Relaxed surfaces of TiW5N24Si12Na (Pm)

Miller indices refer to the conventional cell with roughly a = 5.0 Å, b = 8.7 Å, c = 11.2 Å, beta = 98.5°. A slab's termination, or an adsorbate's site, needn't be the most stable one. Unless it was free, the lattice is the bulk crystal's, which may come from another functional.

A (001) slab (48 N, 2 Na, 24 Si, 2 Ti and 10 W atoms), relaxed in r2SCAN+rVV10 with the first 36 atoms held:
86
Lattice="8.6871 0 0 0 10.0317 0 0 0 25.8642" pbc="T T F"
N 2.894 0.063 11.74
N 5.793 0.063 11.74
N 4.344 2.575 11.735
N 2.894 5.079 11.74
N 5.793 5.079 11.74
N 4.344 7.591 11.735
N 0 0.037 11.797
N 1.457 2.565 11.753
N 7.23 2.565 11.753
N 0 5.053 11.797
N 1.457 7.581 11.753
N 7.23 7.581 11.753
Ti 0 1.707 12.993
W 2.9 1.737 12.986
W 5.788 1.737 12.986
W 1.461 4.223 12.996
W 4.344 4.246 12.992
W 7.226 4.223 12.996
Ti 0 6.723 12.993
W 2.9 6.753 12.986
W 5.788 6.753 12.986
W 1.461 9.239 12.996
W 7.226 9.239 12.996
W 4.344 9.262 12.992
N 0 0.031 14.226
N 2.895 0.066 14.246
N 5.792 0.066 14.246
N 1.46 2.56 14.212
N 4.344 2.572 14.24
N 7.227 2.56 14.212
N 0 5.047 14.226
N 2.895 5.082 14.246
N 5.792 5.082 14.246
N 1.46 7.576 14.212
N 4.344 7.588 14.24
N 7.227 7.576 14.212
Na 0 0.017 7.484
N 1.426 0.881 9.49
N 4.344 0.894 9.499
N 7.261 0.881 9.49
N 0 3.404 9.512
N 2.892 3.4 9.498
N 5.795 3.4 9.498
N 1.441 5.91 9.519
N 4.344 5.91 9.503
N 7.246 5.91 9.519
N 0 8.442 9.488
N 2.891 8.42 9.491
N 5.796 8.42 9.491
Si 2.899 0.054 10.02
Si 5.788 0.054 10.02
Si 1.443 2.575 10.047
Si 4.344 2.573 10.011
Si 7.244 2.575 10.047
Si 2.893 5.074 10.013
Si 5.795 5.074 10.013
Si 1.449 7.575 10.047
Si 4.344 7.581 10.007
Si 7.238 7.575 10.047
Si 0 0.058 10.139
Si 0 5.074 10.077
Si 0 0.06 15.934
Si 1.445 2.556 15.929
Si 7.242 2.556 15.929
Si 0 5.047 15.907
Si 1.458 7.586 15.9
Si 7.229 7.586 15.9
Si 2.895 0.062 15.969
Si 5.792 0.062 15.969
Si 4.344 2.567 15.968
Si 2.898 5.067 15.97
Si 5.789 5.067 15.97
Si 4.344 7.583 15.964
N 1.445 0.888 16.472
N 4.344 0.894 16.48
N 7.242 0.888 16.472
N 0 3.395 16.47
N 2.891 3.4 16.476
N 5.796 3.4 16.476
N 1.432 5.916 16.501
N 4.344 5.911 16.485
N 7.255 5.916 16.501
N 0 8.393 16.496
N 2.891 8.413 16.479
N 5.796 8.413 16.479
Na 0 6.751 18.389

A (110) slab (72 N, 3 Na, 36 Si, 3 Ti and 15 W atoms), relaxed in r2SCAN+rVV10 with the first 43 atoms held:
129
Lattice="10.0312 0 0 0.8643 11.1452 0 0 0 27.2591" pbc="T T F"
N 1.7 6.717 11.734
N 6.727 6.714 11.714
Si 10.06 7.22 11.805
Si 5.046 7.252 11.804
N 5.036 8.946 12.032
N 10.061 8.933 12.029
W 3.373 10.168 12.193
W 8.392 10.175 12.222
N 4.167 0.238 12.365
N 9.199 0.272 12.363
Si 4.171 1.917 12.589
Si 9.197 1.985 12.604
N 0.837 2.486 12.669
N 5.841 2.486 12.689
N 4.222 6.52 13.186
N 9.219 6.516 13.165
Si 2.533 7.025 13.238
Si 7.553 7.057 13.238
N 2.54 8.739 13.465
N 7.559 8.75 13.475
W 0.869 9.98 13.63
Ti 5.869 9.978 13.657
N 6.695 0.042 13.812
N 1.677 0.077 13.798
Si 6.696 1.722 14.034
Si 1.67 1.791 14.037
N 3.358 2.299 14.111
N 8.353 2.285 14.103
Na 5.022 4.248 14.36
N 1.705 6.321 14.605
N 6.694 6.328 14.6
Si 10.061 6.822 14.668
Si 5.045 6.947 14.685
N 10.064 8.54 14.895
N 5.034 8.598 14.929
W 3.354 9.788 15.078
W 8.395 9.779 15.067
N 10.063 11.022 15.234
N 5.031 11.005 15.261
Si 4.171 1.533 15.479
Si 9.196 1.592 15.47
N 0.84 2.09 15.545
N 5.84 2.107 15.531
N 5.79 1.446 7.415
N 4.22 7.253 7.474
N 9.169 7.272 7.505
N 2.333 9.454 7.518
N 7.409 9.662 7.545
Si 2.737 7.843 7.729
Si 7.75 8.061 7.759
N 1.451 0.965 7.885
W 1.012 10.736 7.968
W 6.016 10.938 7.965
Si 6.654 2.436 8.416
N 8.214 2.945 8.391
Na 8.405 5.198 8.355
Si 1.812 2.47 8.526
N 3.252 3.19 8.499
N 1.697 7.091 8.884
N 6.737 7.166 8.871
Si 5.039 7.611 8.875
Si 10.069 7.624 8.88
N 10.062 9.341 9.122
N 5.027 9.377 9.143
W 3.387 10.586 9.229
N 9.148 0.602 9.42
Ti 8.351 10.493 9.36
N 4.121 0.68 9.517
Si 9.11 2.322 9.68
Si 4.114 2.464 9.715
N 0.743 2.856 9.823
N 5.805 2.862 9.853
N 4.23 6.941 10.314
N 9.237 6.924 10.303
Si 2.557 7.391 10.381
Si 7.566 7.444 10.399
N 2.538 9.141 10.559
N 7.555 9.147 10.606
W 0.841 10.363 10.755
W 5.854 10.374 10.758
N 1.664 0.457 10.892
N 6.678 0.452 10.926
Si 1.656 2.193 11.182
Si 6.68 2.16 11.187
N 8.349 2.637 11.242
N 3.325 2.667 11.283
N 4.229 6.132 15.997
N 9.239 6.169 16.03
Si 2.548 6.643 16.082
Si 7.565 6.627 16.087
N 2.53 8.346 16.351
N 7.556 8.356 16.368
W 0.843 9.59 16.518
W 5.85 9.584 16.542
N 2.526 10.796 16.71
N 7.549 10.815 16.696
Si 1.658 1.354 16.882
Si 6.674 1.413 16.893
N 8.338 1.902 16.93
N 3.33 1.876 16.967
N 6.705 5.908 17.436
N 1.709 5.993 17.485
Si 5.032 6.393 17.588
Si 10.049 6.432 17.596
N 5.026 8.125 17.82
N 10.039 8.203 17.807
Ti 3.349 9.321 17.932
W 8.402 9.394 18.038
N 10.01 10.667 18.091
N 4.968 10.56 18.206
Si 4.106 1.135 18.406
Si 9.133 1.296 18.384
N 0.796 1.744 18.356
N 5.769 1.683 18.373
Na 2.763 3.741 18.511
N 4.118 5.711 18.825
N 9.233 5.686 18.835
Si 7.742 6.31 18.763
Si 2.737 6.603 18.767
W 6.041 9.173 19.298
N 7.35 7.814 19.385
N 2.37 8.055 19.444
W 0.984 9.396 19.358
Si 6.828 0.971 19.535
Si 1.671 0.984 19.644
N 7.327 10.495 19.748
N 3.198 1.551 19.755
N 8.274 1.65 19.755
N 1.713 10.841 20.272

A (001) slab (24 N, 1 Na, 12 Si, 1 Ti and 5 W atoms), relaxed in r2SCAN+rVV10 with the first 15 atoms held:
43
Lattice="5.0159 0 0 0 8.6871 0 0 0 23.7774" pbc="T T F"
Ti 3.309 0 10.906
W 0.792 1.461 10.909
W 3.279 2.9 10.899
W 0.77 4.344 10.905
W 3.279 5.788 10.899
W 0.792 7.226 10.909
N 4.985 0 12.14
N 2.456 1.46 12.126
N 2.456 7.227 12.126
N 4.95 2.895 12.159
N 2.444 4.344 12.153
N 4.95 5.792 12.159
Si 4.975 0 13.827
Si 2.451 1.458 13.82
Si 2.451 7.23 13.82
N 1.617 0 7.448
N 1.616 2.893 7.436
N 4.123 4.344 7.438
N 1.616 5.794 7.436
N 4.125 1.445 7.45
N 4.125 7.242 7.45
Si 4.96 2.892 7.922
Si 2.448 4.344 7.916
Si 4.96 5.795 7.922
Si 4.964 0 7.961
Si 2.453 1.443 7.95
Si 2.453 7.244 7.95
N 4.984 0 9.688
N 2.447 1.464 9.68
N 4.956 2.898 9.664
N 2.443 4.344 9.658
N 4.956 5.789 9.664
N 2.447 7.223 9.68
Si 4.961 2.901 13.873
Si 2.45 4.344 13.868
Si 4.961 5.786 13.873
N 1.636 0 14.43
N 4.121 1.433 14.43
N 1.617 2.889 14.405
N 4.12 4.344 14.406
N 1.617 5.798 14.405
N 4.121 7.254 14.43
Na 3.279 0 16.307

A (110) slab (72 N, 3 Na, 36 Si, 3 Ti and 15 W atoms), relaxed in r2SCAN+rVV10 with the first 43 atoms held:
129
Lattice="10.0312 0 0 0.8643 11.1452 0 0 0 27.2577" pbc="T T F"
N 4.222 6.52 11.735
N 9.219 6.516 11.714
Si 2.533 7.025 11.787
Si 7.553 7.057 11.788
N 2.54 8.739 12.015
N 7.559 8.75 12.025
W 0.869 9.98 12.179
Ti 5.869 9.978 12.206
N 1.677 0.077 12.348
N 6.695 0.042 12.361
Si 6.696 1.722 12.583
Si 1.67 1.791 12.586
N 3.358 2.299 12.661
N 8.353 2.285 12.653
Na 5.022 4.248 12.91
N 6.694 6.328 13.149
N 1.705 6.321 13.155
Si 10.061 6.822 13.217
Si 5.045 6.947 13.234
N 10.064 8.54 13.444
N 5.034 8.598 13.478
W 3.354 9.788 13.627
W 8.395 9.779 13.616
N 5.031 11.005 13.81
N 10.063 11.022 13.783
Si 4.171 1.533 14.028
Si 9.196 1.592 14.02
N 0.84 2.09 14.094
N 5.84 2.107 14.081
N 4.219 6.131 14.568
N 9.224 6.134 14.587
Si 7.552 6.636 14.659
Si 2.538 6.668 14.657
N 7.553 8.35 14.883
N 2.528 8.363 14.886
W 0.864 9.585 15.047
W 5.884 9.592 15.075
N 2.523 10.8 15.219
N 7.556 10.834 15.217
Si 1.663 1.334 15.443
Si 6.689 1.401 15.458
N 3.333 1.903 15.543
N 8.361 1.903 15.522
N 1.679 7.016 7.472
N 6.676 7.018 7.503
N 9.905 9.298 7.521
N 4.841 9.295 7.572
Si 5.192 7.671 7.733
Si 10.258 7.701 7.731
N 3.97 0.723 7.92
N 9.05 0.717 7.856
Ti 8.549 10.56 7.88
W 3.401 10.547 7.981
Na 6.992 4.825 8.338
N 0.809 2.943 8.437
N 5.811 2.912 8.437
Si 9.404 2.184 8.505
Si 4.316 2.251 8.5
N 4.196 6.88 8.895
N 9.193 6.92 8.874
Si 2.512 7.34 8.869
Si 7.542 7.486 8.87
N 2.491 9.11 9.137
N 7.469 9.196 9.083
W 0.853 10.377 9.219
W 5.834 10.375 9.278
N 6.599 0.435 9.42
N 1.626 0.477 9.476
Si 6.659 2.153 9.68
Si 1.649 2.256 9.692
N 3.332 2.683 9.843
N 8.326 2.672 9.798
N 1.703 6.721 10.314
N 6.731 6.739 10.29
Si 5.054 7.236 10.382
Si 10.064 7.197 10.372
N 10.051 8.945 10.552
N 5.028 8.952 10.555
W 3.338 10.17 10.736
W 8.376 10.177 10.722
N 4.161 0.238 10.888
N 9.185 0.267 10.884
Si 4.176 1.922 11.172
Si 9.199 1.999 11.175
N 0.837 2.475 11.247
N 5.847 2.453 11.252
N 6.721 5.945 15.993
N 1.711 5.961 16.001
Si 10.075 6.432 16.057
Si 5.054 6.452 16.071
N 10.061 8.159 16.346
N 5.055 8.161 16.366
Ti 3.356 9.377 16.501
W 8.371 9.392 16.493
N 5.049 10.604 16.715
N 10.062 10.609 16.683
Si 4.182 1.192 16.87
Si 9.2 1.207 16.864
N 0.841 1.652 16.931
N 5.851 1.694 16.932
N 4.192 5.736 17.422
N 9.215 5.754 17.412
Si 2.521 6.21 17.554
Si 7.532 6.183 17.552
N 2.473 7.94 17.819
N 7.516 7.959 17.766
W 0.85 9.168 18.028
W 5.867 9.175 18.02
N 7.513 10.431 18.1
N 2.476 10.381 18.161
Si 1.638 0.951 18.343
Si 6.659 1.057 18.37
N 3.305 1.502 18.385
N 8.341 1.51 18.352
Si 5.23 6.17 18.737
Si 10.206 6.194 18.742
N 1.655 5.495 18.822
N 6.705 5.503 18.821
W 3.43 8.972 19.292
W 8.448 9.024 19.285
N 4.82 7.649 19.381
N 9.819 7.674 19.393
Si 4.356 0.684 19.507
Si 9.349 0.757 19.525
Na 2.047 3.438 19.639
N 0.804 1.415 19.74
N 4.822 10.236 19.732
N 9.822 10.295 19.744
N 5.811 1.35 19.773

A (010) slab (48 N, 2 Na, 24 Si, 2 Ti and 10 W atoms), relaxed in r2SCAN+rVV10 with the first 43 atoms held:
86
Lattice="5.0159 0 0 1.7285 11.0442 0 0 0 30.7673" pbc="T T F"
W 2.498 0 11.754
N 4.169 1.256 11.754
Si 4.176 2.989 11.754
N 0.835 3.488 11.754
N 2.561 7.554 11.754
Si 5.905 8.064 11.754
N 5.901 9.796 11.754
W 5.008 0.006 13.198
N 1.666 1.252 13.203
Si 1.674 2.98 13.2
N 3.343 3.495 13.207
N 5.074 7.561 13.208
Si 3.4 8.06 13.199
N 3.391 9.79 13.202
N 4.179 1.239 14.64
Si 4.176 2.948 14.649
Si 5.908 8.129 14.64
N 5.913 9.823 14.637
W 4.25 11.039 14.636
N 0.843 3.488 14.67
N 2.56 7.546 14.664
N 1.691 1.194 16.097
Si 1.668 2.863 16.097
N 3.321 3.493 16.097
Na 1.715 5.581 16.097
N 5.093 7.552 16.097
Si 3.416 8.121 16.097
N 3.426 9.809 16.097
Ti 1.75 11.042 16.097
Si 4.176 2.948 17.545
N 0.843 3.488 17.524
N 2.56 7.546 17.53
N 4.179 1.239 17.554
Si 5.908 8.129 17.555
N 5.913 9.823 17.557
W 4.25 11.039 17.558
W 5.008 0.006 18.997
N 1.666 1.252 18.991
Si 1.674 2.98 18.995
N 3.343 3.495 18.988
N 5.074 7.561 18.986
Si 3.4 8.06 18.995
N 3.391 9.79 18.992
N 1.546 1.2 7.214
N 3.276 9.733 7.258
Ti 1.804 11 7.434
N 3.247 3.604 7.516
N 5.083 7.419 7.53
Si 1.866 2.731 7.663
Si 3.631 8.182 7.655
Na 1.67 5.532 7.923
N 4.114 1.23 8.777
Si 4.143 2.986 8.806
Si 5.902 8.091 8.839
N 5.848 9.816 8.808
W 4.174 11.03 8.783
N 0.816 3.461 8.868
N 2.56 7.539 8.891
W 4.983 0.003 10.273
N 1.647 1.24 10.275
Si 1.674 2.979 10.335
N 3.341 3.47 10.322
N 5.083 7.576 10.329
Si 3.413 8.05 10.342
N 3.375 9.793 10.282
W 2.479 0.001 20.449
Si 4.183 2.995 20.421
N 0.835 3.475 20.41
N 2.564 7.57 20.412
Si 5.912 8.055 20.424
N 4.173 1.24 20.482
N 5.904 9.81 20.482
N 3.32 3.488 21.85
N 1.626 1.25 21.889
Si 1.641 3.041 21.933
N 5.049 7.56 21.851
Si 3.371 8.008 21.934
N 3.354 9.798 21.889
W 5.01 0.002 21.995
Si 4.334 2.884 23.108
Si 6.065 8.16 23.11
W 2.555 0.001 23.257
N 0.799 3.518 23.281
N 2.532 7.531 23.283
N 3.94 1.309 23.509
N 5.669 9.737 23.508

A (11-1) slab (72 N, 3 Na, 36 Si, 3 Ti and 15 W atoms), relaxed in r2SCAN+rVV10 with the first 51 atoms held:
129
Lattice="10.0312 0 0 -1.6437 11.4052 0 0 0 27.8077" pbc="T T F"
N 3.348 4.82 11.635
N 8.348 4.831 11.616
Si 1.673 4.331 11.754
Si 6.679 4.279 11.784
Si 2.533 9.604 11.843
Si 7.553 9.634 11.831
N -0.812 9.105 11.967
N 4.222 9.116 11.985
N 6.674 2.647 12.214
N 1.675 2.653 12.182
W 0.007 1.439 12.497
W 4.997 1.452 12.504
N 1.677 0.227 12.805
N 6.678 0.293 12.815
N 0.837 5.186 13.028
N 5.841 5.194 13.048
Si 4.171 4.629 13.17
Si 9.197 4.697 13.158
Si 0.03 9.956 13.243
Si 5.045 10.078 13.212
N 1.705 9.467 13.375
N 6.694 9.473 13.367
N 4.167 2.989 13.596
N 9.199 3.02 13.581
W 2.508 1.799 13.895
W 7.528 1.816 13.919
Na 5.022 7.456 13.93
N 4.172 0.606 14.207
N 9.197 0.594 14.209
N 8.353 5.541 14.433
N 3.358 5.557 14.435
Si 6.696 4.993 14.581
Si 1.67 5.058 14.558
Si 7.552 10.327 14.649
Si 2.538 10.357 14.635
N -0.808 9.835 14.772
N 4.219 9.825 14.755
N 1.677 3.381 14.984
N 6.695 3.353 15.01
W 0.004 2.167 15.297
Ti 5.004 2.175 15.322
N 1.676 0.955 15.613
N 6.695 0.97 15.618
N 0.84 5.904 15.841
N 5.84 5.915 15.823
Si 4.171 5.364 15.99
Si 9.196 5.415 15.96
Si 0.025 10.688 16.049
Si 5.045 10.718 16.037
N 1.714 10.201 16.191
N 6.711 10.189 16.174
N 0.798 3.845 7.48
N 5.822 3.84 7.484
N 3.929 1.626 7.742
N 8.961 1.639 7.812
Si 4.34 3.246 7.777
Si 9.355 3.256 7.799
W 2.604 0.396 8.346
W 7.534 0.446 8.362
N 2.274 10.418 8.397
N 7.347 10.556 8.376
Si 6.654 3.626 8.907
Si 1.647 3.663 8.895
N 3.325 4.12 8.865
N 8.332 4.153 8.89
N 4.166 8.341 9.232
N -0.897 8.366 9.24
Si 2.69 9.014 9.201
Si 7.725 9.194 9.203
N 1.628 1.935 9.364
N 6.624 1.942 9.361
W -0.021 0.72 9.59
W 5.008 0.708 9.586
Na 7.79 6.466 9.889
N 4.987 10.92 9.944
N -0.022 10.923 9.966
N 0.834 4.456 10.262
N 5.869 4.482 10.269
Si 9.217 3.924 10.394
Si 4.19 3.999 10.37
Si -0.001 9.195 10.396
Si 5.004 9.217 10.372
N 6.7 8.774 10.549
N 1.671 8.765 10.58
N 4.18 2.285 10.755
N 9.207 2.255 10.763
W 2.488 1.083 11.075
Ti 7.5 1.094 11.097
N 2.538 11.284 11.366
N 7.559 11.291 11.359
N 9.188 3.73 16.424
N 4.161 3.719 16.466
W 7.494 2.52 16.719
W 2.48 2.554 16.764
N 9.198 1.324 17.039
N 4.151 1.37 17.076
N 8.337 6.249 17.216
N 3.32 6.257 17.235
Si 1.648 5.815 17.426
Si 6.652 5.844 17.406
Si 7.558 11.015 17.428
Si 2.548 11.081 17.418
N 4.204 10.572 17.537
N -0.789 10.577 17.567
N 6.636 4.104 17.812
N 1.574 4.11 17.883
W -0.043 2.904 18.164
W 4.98 2.918 18.236
N 6.636 1.661 18.428
N 1.586 1.755 18.492
Si -0.699 5.935 18.577
Si 4.37 5.972 18.597
N 0.768 6.664 18.603
N 5.834 6.687 18.573
Si 1.647 0.076 18.901
N 6.697 10.885 18.935
Si 5.015 11.339 18.899
N 1.67 10.923 18.954
N 8.996 4.497 19.338
W 7.541 3.189 19.424
N 4.014 4.582 19.41
Na 0.654 8.785 19.388
Ti 2.659 3.28 19.535
Si 4.373 0.448 20.001
Si 9.356 0.362 20.006
N 8.996 2 19.963
N 4.007 2.05 20.053
N -0.839 11.144 20.311
N 4.175 11.176 20.324

A (111) slab (72 N, 3 Na, 36 Si, 3 Ti and 15 W atoms), relaxed in r2SCAN+rVV10 with the first 51 atoms held:
129
Lattice="10.0312 0 0 3.3724 12.4935 0 0 0 28.3421" pbc="T T F"
N 6.731 11.523 11.979
N 11.725 11.512 11.967
N 7.539 8.837 12.217
N 2.54 8.862 12.198
N 5.036 5.986 12.317
N 10.061 5.975 12.31
N 9.219 3.314 12.543
N 4.222 3.311 12.564
Si 2.533 3.767 12.788
Si 7.553 3.797 12.799
Na 5.022 0.773 12.884
W 3.373 7.077 12.889
W 8.392 7.074 12.918
Si 7.544 10.333 12.999
Si 12.569 10.391 13.011
N 9.212 10.853 13.246
N 4.213 10.832 13.252
N 5.031 8.159 13.469
N 10.064 8.191 13.479
N 2.54 5.297 13.591
N 7.559 5.305 13.605
N 1.705 2.634 13.828
N 6.694 2.643 13.826
Si 10.061 3.084 14.06
Si 5.045 3.195 14.119
Ti 5.869 6.394 14.197
W 10.9 6.406 14.173
Si 5.035 9.658 14.258
Si 10.061 9.716 14.296
N 6.705 10.158 14.549
N 11.733 10.165 14.529
N 2.541 7.514 14.76
N 7.559 7.476 14.76
N 10.064 4.618 14.865
N 5.034 4.661 14.916
N 4.219 1.969 15.09
N 9.224 1.965 15.109
Si 7.552 2.412 15.349
Si 2.538 2.443 15.359
W 3.354 5.727 15.467
W 8.395 5.722 15.453
Si 7.56 8.977 15.547
Si 2.534 9.04 15.574
N 4.223 9.492 15.819
N 9.217 9.481 15.807
N 10.063 6.831 16.038
N 7.553 3.944 16.15
N 5.031 6.806 16.057
N 2.528 3.955 16.157
N 1.714 1.28 16.404
N 6.711 1.283 16.383
N 4.118 5.868 7.47
N 9.097 6.156 7.515
N 6.684 7.903 7.677
Si 7.534 6.474 7.801
Si 2.671 6.41 7.918
N 2.323 8.014 8.286
N 6.662 5.335 8.76
N 1.611 5.355 8.757
Si 4.978 5.738 8.882
Si 9.967 5.852 8.902
W 5.993 8.946 9.03
W 11.032 9.07 9.124
N 7.406 10.218 9.46
N 12.368 10.372 9.496
N 10.026 7.419 9.728
N 4.979 7.308 9.763
N 4.179 4.658 10.035
N 9.207 4.711 10.017
Si 2.513 5.095 10.241
Si 7.536 5.125 10.25
W 3.383 8.479 10.253
Ti 8.339 8.48 10.414
Si 7.731 11.439 10.529
Si 12.769 11.568 10.596
N 4.212 12.214 10.747
N 9.156 12.205 10.791
N 5.023 9.519 10.898
N 10.061 9.557 10.874
N 2.521 6.681 11.013
N 7.545 6.681 11.027
N 1.687 4.001 11.295
N 6.709 4.007 11.296
Si 10.043 4.433 11.495
Si 5.042 4.461 11.518
W 5.849 7.747 11.606
W 10.87 7.768 11.618
Si 5.033 11.122 11.694
Si 10.056 11.103 11.671
Na 6.1 11.471 16.449
Si 5.028 1.676 16.668
Si 10.045 1.684 16.664
W 10.872 5.045 16.745
W 5.845 5.034 16.773
Si 5.027 8.317 16.83
Si 10.047 8.366 16.84
N 6.692 8.827 17.064
N 11.719 8.81 17.071
N 2.52 6.11 17.347
N 7.547 6.135 17.34
N 5.014 3.226 17.475
N 10.037 3.286 17.466
N 4.121 0.592 17.591
N 9.237 0.571 17.611
Si 7.746 1.198 17.761
Si 2.733 1.44 17.831
Ti 3.356 4.302 18.01
W 8.393 4.336 18.099
Si 2.512 7.652 18.065
Si 7.527 7.706 18.107
N 9.194 8.155 18.321
N 4.176 8.14 18.35
N 10.004 5.509 18.59
N 4.951 5.401 18.675
N 7.347 2.389 18.86
N 2.324 2.547 18.973
W 6.039 3.711 19.22
W 10.996 3.855 19.326
Si 4.965 6.947 19.444
Si 9.988 7.066 19.462
N 6.629 7.474 19.601
N 11.683 7.526 19.6
N 7.318 4.804 20.107
Na 3.352 9.272 20.441
Si 2.549 6.352 20.524
Si 7.684 6.395 20.452
N 1.773 4.908 20.648
N 4.047 6.926 20.862
N 9.139 6.959 20.882

A (12-1) slab (96 N, 4 Na, 48 Si, 4 Ti and 20 W atoms), relaxed in r2SCAN+rVV10 with the first 76 atoms held:
172
Lattice="11.523 0 0 2.8619 12.9581 0 0 0 28.9529" pbc="T T F"
Si 6.145 7.716 11.728
W 3.586 9.905 11.737
Si 10.575 3.445 11.775
N 11.989 12.189 11.874
N 1.436 5.825 11.983
N 6.452 6.024 12.131
N 4.53 8.08 12.057
Si 6.848 10.466 12.249
Si 11.32 6.19 12.301
W 4.285 12.64 12.27
N 9.849 1.987 12.406
N 2.2 8.59 12.518
N 5.226 10.83 12.574
N 7.169 8.787 12.696
Si 4.768 0.243 12.778
W 2.144 2.432 12.808
Si 12.117 8.927 12.822
N 10.558 4.746 12.941
N 2.867 11.345 13.044
N 3.108 0.601 13.105
N 7.883 11.513 13.227
Si 5.479 2.995 13.316
W 2.854 5.186 13.35
Na 9.525 9.535 13.372
Si 12.751 11.698 13.375
N 11.283 7.515 13.47
N 0.707 1.133 13.588
N 3.818 3.358 13.644
N 5.724 1.322 13.765
Si 10.575 1.507 13.921
Si 6.199 5.748 13.856
W 3.586 7.946 13.906
N 11.984 10.235 14.005
N 1.416 3.886 14.122
N 4.539 6.11 14.179
N 6.444 4.075 14.293
Si 6.848 8.512 14.412
Ti 4.301 10.716 14.439
Si 11.281 4.258 14.457
N 9.852 0.038 14.575
N 2.137 6.643 14.66
N 5.226 8.873 14.741
N 7.154 6.839 14.829
W 2.155 0.515 14.96
Si 12.006 7.013 14.998
Si 7.576 11.283 14.951
N 10.558 2.798 15.097
N 2.867 9.392 15.206
N 5.961 11.647 15.28
N 7.883 9.592 15.354
Si 5.417 1.075 15.472
W 2.854 3.249 15.493
Si 12.751 9.757 15.524
N 11.28 5.554 15.629
N 3.63 12.157 15.74
N 3.795 1.439 15.797
N 8.6 12.354 15.919
Si 6.199 3.81 16.001
W 3.575 5.999 16.031
Si 13.548 12.494 16.045
N 11.989 8.314 16.163
N 1.436 1.954 16.267
N 4.539 4.168 16.328
N 6.452 2.122 16.45
Si 6.909 6.562 16.539
Na 8.094 0.144 16.595
Si 11.32 2.307 16.598
W 4.285 8.753 16.573
N 12.714 11.082 16.693
N 2.137 4.7 16.81
N 5.249 6.925 16.867
N 7.154 4.889 16.988
Si 12.006 5.074 17.144
Si 7.63 9.315 17.079
W 5.017 11.514 17.128
N 10.554 0.844 17.227
N 10.054 0.315 7.204
N 4.323 11.991 7.534
W 0.295 0.612 7.638
Si 5.902 11.471 7.749
N 2.233 1.794 7.932
N 6.443 9.949 7.882
Ti 1.416 3.636 8.057
Si 3.798 1.385 8.271
Si 4.836 4.237 8.307
N 7.015 12.682 8.386
N 11.439 2.32 8.636
W 2.202 6.425 8.626
Si 12.101 12.865 8.62
N 3.104 4.552 8.678
N 4.931 2.467 8.906
Si 5.588 6.796 8.935
Si 9.753 2.794 9.009
N 3.93 7.293 9.092
W 2.869 8.987 9.146
N 11.425 11.477 9.141
N 12.234 5.091 9.195
Si 10.551 5.451 9.465
Si 6.236 9.586 9.493
N 5.77 5.162 9.553
N 12.788 7.885 9.618
W 3.605 11.842 9.589
N 9.147 1.255 9.717
N 4.547 9.982 9.875
N 6.475 7.923 10.017
W 1.422 1.64 10.057
Si 11.145 8.145 10.138
Si 6.938 12.35 10.126
N 9.863 3.991 10.311
N 13.689 10.551 10.339
N 5.246 12.761 10.412
Na 8.14 5.775 10.512
Si 4.773 2.202 10.631
W 2.138 4.395 10.634
N 7.148 10.698 10.561
Si 11.98 10.938 10.616
N 10.535 6.664 10.845
N 11.517 0.341 10.885
N 3.089 2.565 10.933
N 4.996 0.52 11.066
Si 9.809 0.709 11.23
Si 5.417 4.934 11.209
Ti 2.871 7.136 11.218
N 11.298 9.453 11.341
N 0.72 3.073 11.408
N 3.78 5.306 11.499
N 5.708 3.265 11.618
N 2.888 7.433 17.343
N 5.943 9.705 17.407
N 7.857 7.668 17.456
N 11.323 3.606 17.703
Si 12.69 7.825 17.715
Si 8.339 12.157 17.713
Ti 2.826 1.375 17.791
N 3.6 10.215 17.89
N 8.512 10.449 18.046
N 6.628 12.452 18.071
Si 13.416 10.579 18.224
Si 6.315 1.858 18.274
N 12.013 6.371 18.256
N 4.638 2.414 18.438
W 3.7 4.01 18.352
N 6.507 0.213 18.482
N 4.307 12.938 18.457
Si 11.26 0.468 18.818
Si 6.987 4.603 18.753
W 4.266 6.817 18.832
N 12.738 9.136 18.81
N 2.185 2.773 18.915
N 5.253 4.999 18.96
N 7.26 2.978 19.068
Si 12.021 3.123 19.331
Si 7.797 7.301 19.268
W 5.083 9.406 19.298
N 13.421 11.909 19.333
N 6.051 7.806 19.431
N 2.878 5.62 19.46
N 7.964 5.682 19.563
Si 8.118 9.889 19.64
N 11.19 1.756 19.824
Si 12.668 5.879 19.881
N 3.586 8.276 19.947
W 5.583 12.125 19.851
N 8.685 8.459 20.088
N 6.643 10.539 20.195
N 11.874 4.473 20.299
Na 9.379 3.841 20.35
Si 13.409 8.645 20.444
Si 2.567 11.295 20.789
N 12.728 7.2 20.895
N 4.155 11.854 20.947
N 13.493 9.974 21.453
